Relaxed crystal structures

K2Ta15O32 (R-3), relaxed in r2SCAN:
{"group": "R-3", "cell": {"a": 7.792, "c": 35.905}, "sites": [["K", "6c", 0, 0, 0.3595], ["Ta", "3a", 0, 0, 0], ["Ta", "6c", 0, 0, 0.1373], ["Ta", "18f", 0.0182, 0.2153, 0.5328], ["Ta", "18f", 0.0667, 0.261, 0.7336], ["O", "6c", 0, 0, 0.2372], ["O", "18f", 0.0061, 0.2101, 0.032], ["O", "18f", 0.0265, 0.236, 0.4335], ["O", "18f", 0.0592, 0.2366, 0.2908], ["O", "18f", 0.0615, 0.238, 0.8951], ["O", "18f", 0.0772, 0.2389, 0.1665]]}

NaTa4O8 (Cm), relaxed in r2SCAN:
{"group": "Cm", "cell": {"a": 9.616, "b": 10.284, "c": 9.608, "beta": 95.75}, "sites": [["Na", "2a", 0, 0, 0], ["Na", "2a", 0.2435, 0, 0.2288], ["Na", "2a", 0.5339, 0, 0.5218], ["Ta", "2a", 0.019, 0, 0.5117], ["Ta", "2a", 0.2252, 0, 0.719], ["Ta", "2a", 0.5216, 0, 0.0126], ["Ta", "2a", 0.7246, 0, 0.2157], ["Ta", "4b", 0.0019, 0.2169, 0.7349], ["Ta", "4b", 0.0106, 0.2813, 0.2279], ["Ta", "4b", 0.2347, 0.2819, 0.0008], ["Ta", "4b", 0.2429, 0.2182, 0.4967], ["O", "4b", 0.0756, 0.3617, 0.8805], ["O", "4b", 0.0813, 0.1352, 0.3797], ["O", "4b", 0.1228, 0.3085, 0.615], ["O", "4b", 0.1228, 0.1717, 0.1149], ["O", "4b", 0.1653, 0.1352, 0.8501], ["O", "4b", 0.1683, 0.3639, 0.3514], ["O", "4b", 0.3583, 0.1353, 0.6606], ["O", "4b", 0.3589, 0.3641, 0.1576], ["O", "4b", 0.3727, 0.3316, 0.8683], ["O", "4b", 0.3762, 0.1636, 0.3655], ["O", "4b", 0.3867, 0.135, 0.0735], ["O", "4b", 0.3894, 0.3622, 0.5674]]}
